Relaxed structures: Fm-3m MgSe(100) on Pa-3 RuS2(100)

2 cells of MgSe(100) on 1 of RuS2(100), with [010] along [010]; the film is strained by +3.1% and +3.1% in the plane and −1.5% along its normal. The learned potential PET-MAD placed the film on the substrate, for up to three pairs of terminations. DFT then relaxed up to 6 Å on each side of the interface, with the rest of the substrate held and the rest of the film rigid, and the same atoms of each slab alone.

The interface (14 Mg, 16 Ru, 32 S and 14 Se atoms), relaxed in r2SCAN+rVV10:
76
Lattice="5.6178 0 0 0 5.6178 0 0 0 53.76" pbc="T T F"
S 4.988 0.564 7.253
S 3.441 3.375 7.257
Ru 5.586 2.696 7.954
Ru 2.845 5.503 7.956
S 2.179 2.099 8.459
S 0.631 4.908 8.461
S 4.995 2.156 10.024
S 3.435 4.965 10.027
Ru 2.824 2.804 10.668
Ru 5.607 5.613 10.667
S 2.17 0.631 11.308
S 0.641 3.44 11.307
S 4.989 0.629 12.851
S 3.438 3.438 12.851
Ru 2.809 0 13.479
Ru 0 2.809 13.479
S 2.18 2.18 14.108
S 0.629 4.989 14.108
S 4.989 2.18 15.66
S 3.438 4.989 15.66
Ru 0 0 16.288
Ru 2.809 2.809 16.288
S 2.18 0.629 16.917
S 0.629 3.438 16.917
S 4.989 0.629 18.468
S 3.438 3.438 18.468
Ru 2.809 0 19.097
Ru 0 2.809 19.097
S 2.18 2.18 19.726
S 0.629 4.989 19.726
S 4.989 2.18 21.277
S 3.438 4.989 21.277
Ru 0 0 21.906
Ru 2.809 2.809 21.906
S 2.18 0.629 22.535
S 0.629 3.438 22.535
S 4.983 0.63 24.077
S 3.444 3.439 24.077
Ru 5.614 2.803 24.709
Ru 2.812 5.612 24.71
S 2.184 2.176 25.352
S 0.624 4.984 25.352
S 4.968 2.133 26.904
S 3.458 4.941 26.903
Ru 2.773 2.742 27.48
Ru 0.035 5.551 27.48
S 2.189 0.601 28.05
S 0.619 3.41 28.05
Se 5.499 0.374 30.236
Se 2.927 3.183 30.236
Mg 2.836 0.29 30.415
Mg 5.589 3.099 30.415
Se 2.78 0.318 33.03
Mg 5.594 0.307 32.978
Se 0.028 3.127 33.03
Mg 2.832 3.116 32.978
Mg 2.808 0.316 35.695
Se 5.617 0.316 35.695
Se 2.808 3.125 35.695
Mg 5.617 3.125 35.695
Se 2.808 0.316 38.38
Mg 5.617 0.316 38.38
Mg 2.808 3.125 38.38
Se 5.617 3.125 38.38
Mg 2.808 0.316 41.065
Se 5.617 0.316 41.065
Se 2.808 3.125 41.065
Mg 5.617 3.125 41.065
Se 2.808 0.313 43.713
Se 0 3.122 43.713
Mg 0.009 0.321 43.804
Mg 2.818 3.13 43.804
Mg 2.815 0.322 46.307
Mg 0.006 3.131 46.307
Se 0.002 0.315 46.504
Se 2.811 3.124 46.504

The strained slab of Fm-3m MgSe(100) alone (14 Mg and 14 Se atoms), relaxed in r2SCAN+rVV10:
28
Lattice="5.6178 0 0 0 5.6178 0 0 0 30.24" pbc="T T F"
Se 5.615 0.315 6.996
Se 2.806 3.124 6.996
Mg 2.808 0.319 7.193
Mg 5.617 3.128 7.193
Mg 0.002 0.317 9.697
Mg 2.811 3.125 9.697
Se 2.807 0.313 9.786
Se 5.616 3.122 9.786
Mg 2.807 0.316 12.435
Se 5.615 0.316 12.435
Se 2.807 3.124 12.435
Mg 5.615 3.124 12.435
Se 2.807 0.316 15.12
Mg 5.615 0.316 15.12
Mg 2.807 3.124 15.12
Se 5.615 3.124 15.12
Mg 2.807 0.316 17.805
Se 5.615 0.316 17.805
Se 2.807 3.124 17.805
Mg 5.615 3.124 17.805
Mg 0.007 0.32 20.544
Se 2.807 0.313 20.454
Mg 2.816 3.129 20.544
Se 5.616 3.121 20.454
Mg 2.813 0.321 23.047
Mg 0.004 3.13 23.047
Se 0 0.314 23.244
Se 2.809 3.123 23.244
